Relaxed surfaces of TaHf2C3 (P-3m1)

Miller indices refer to the conventional cell with roughly a = 3.2 Å, c = 7.9 Å. A slab's termination, or an adsorbate's site, needn't be the most stable one. Unless it was free, the lattice is the bulk crystal's, which may come from another functional.

A (10-12) slab (12 C, 8 Hf and 4 Ta atoms), relaxed in RPBE:
24
Lattice="3.2579 0 0 0 9.7903 0 0 0 21.9946" pbc="T T F"
C 0 3.274 7.471
C 0 9.703 7.509
Hf 1.629 1.619 7.576
Hf 1.629 4.926 7.615
C 0 6.601 7.554
Ta 1.629 8.151 7.734
C 1.629 1.639 9.803
Hf 0 3.295 9.849
C 1.629 4.955 9.838
C 1.629 8.122 9.818
Hf 0 0.011 9.879
Ta 0 6.512 9.904
Hf 1.629 1.648 12.116
Ta 1.629 4.938 12.091
Hf 1.629 8.155 12.146
C 0 0.021 12.192
C 0 3.328 12.177
C 0 6.495 12.157
Ta 0 3.299 14.261
Hf 0 0.04 14.419
C 1.629 4.849 14.441
Hf 0 6.524 14.38
C 1.629 1.746 14.486
C 1.629 8.176 14.523

A (10-12) slab with H added as an adsorbate (24 C, 1 H, 16 Hf and 8 Ta atoms), relaxed in RPBE with the first 24 atoms held:
49
Lattice="6.5158 0 0 0 9.7903 0 0 0 21.9946" pbc="T T F"
C 0 3.274 6.221
C 3.258 3.274 6.221
Hf 1.629 1.619 6.326
Hf 4.887 1.619 6.326
C 0 6.601 6.304
C 3.258 6.601 6.304
C 0 9.703 6.259
C 3.258 9.703 6.259
Hf 1.629 4.926 6.365
Hf 4.887 4.926 6.365
Ta 1.629 8.151 6.484
Ta 4.887 8.151 6.484
Hf 0 0.011 8.629
Hf 3.258 0.011 8.629
C 1.629 1.639 8.553
C 4.887 1.639 8.553
Hf 0 3.295 8.599
Hf 3.258 3.295 8.599
C 1.629 4.955 8.588
C 4.887 4.955 8.588
C 1.629 8.122 8.568
C 4.887 8.122 8.568
Ta 0 6.512 8.654
Ta 3.258 6.512 8.654
Ta 1.629 4.928 10.842
Ta 4.887 4.931 10.832
Hf 1.629 1.653 10.862
Hf 4.887 1.661 10.854
C 0.002 3.326 10.929
C 3.256 3.326 10.929
C 0.002 6.495 10.915
C 3.256 6.495 10.915
Hf 1.629 8.151 10.897
Hf 4.887 8.156 10.893
C 0.004 0.017 10.955
C 3.254 0.017 10.955
Ta 0.005 3.297 13.008
Ta 3.253 3.297 13.008
Hf 3.289 6.482 13.109
Hf 6.484 6.482 13.109
Hf 3.29 0.08 13.152
Hf 6.484 0.08 13.152
C 1.629 1.748 13.233
C 4.887 1.743 13.238
C 1.629 4.847 13.186
C 4.887 4.845 13.195
C 1.629 8.177 13.331
C 4.887 8.173 13.269
H 1.632 8.143 14.457
